Relaxed structures from a DFT study of the reaction HCl* → Cl* + H* on Mo(110) precovered with 8.9 Cl per nm²

They can include metastable forms and reference structures, such as a clean host or a free molecule. Learned potentials proposed many of the starting structures, and made any amorphous part.

A slab (Cl10Mo64), relaxed in rev-vdW-DF2 with the first 32 atoms held:
74
Lattice="10.9074 0 0 -3.6358 10.2836 0 0 0 25" pbc="T T F"
Mo 0 0 6
Mo 2.727 0 6
Mo 5.454 0 6
Mo 8.181 0 6
Mo -0.909 2.571 6
Mo 1.818 2.571 6
Mo 4.545 2.571 6
Mo 7.272 2.571 6
Mo -1.818 5.142 6
Mo 0.909 5.142 6
Mo 3.636 5.142 6
Mo 6.363 5.142 6
Mo -2.727 7.713 6
Mo 0 7.713 6
Mo 2.727 7.713 6
Mo 5.454 7.713 6
Mo 0.909 1.285 8.226
Mo 3.636 1.285 8.226
Mo 6.363 1.285 8.226
Mo 9.089 1.285 8.226
Mo 0 3.856 8.226
Mo 2.727 3.856 8.226
Mo 5.454 3.856 8.226
Mo 8.181 3.856 8.226
Mo -0.909 6.427 8.226
Mo 1.818 6.427 8.226
Mo 4.545 6.427 8.226
Mo 7.272 6.427 8.226
Mo -1.818 8.998 8.226
Mo 0.909 8.998 8.226
Mo 3.636 8.998 8.226
Mo 6.363 8.998 8.226
Mo 2.73 0.004 10.423
Mo 4.55 2.595 10.393
Mo -1.812 5.143 10.434
Mo 6.365 5.14 10.377
Mo -0.016 7.729 10.394
Mo 8.161 7.707 10.387
Mo -0.895 2.558 10.54
Mo 1.829 2.564 10.504
Mo 7.276 2.571 10.451
Mo 0.935 5.12 10.523
Mo 3.638 5.14 10.466
Mo 2.723 7.721 10.503
Mo 5.445 7.708 10.48
Mo -3.626 10.276 10.494
Mo 1.8 10.278 10.456
Mo 4.565 10.273 10.548
Mo 3.705 1.448 12.531
Mo 5.435 3.892 12.519
Mo 7.246 6.412 12.497
Mo -1.825 8.837 12.53
Mo 0 3.855 12.636
Mo -0.88 6.394 12.619
Mo 1.694 6.526 12.586
Mo 3.603 9.008 12.649
Mo 6.383 1.282 12.67
Mo 9.089 1.29 12.656
Mo 8.133 3.914 12.684
Mo 4.594 6.384 12.67
Mo 0.885 9.019 12.671
Mo 0.977 1.193 12.753
Mo 6.408 8.964 12.844
Mo 2.787 3.894 12.883
Cl 2.705 0.012 14.396
Cl 7.926 7.705 14.546
Cl 7.73 2.288 14.566
Cl 4.423 2.931 14.605
Cl 1.193 2.968 14.625
Cl -1.276 4.911 14.577
Cl 2.744 5.745 14.636
Cl 4.828 8.033 14.592
Cl 2.252 9.829 14.619
Cl 10.292 0.413 14.659
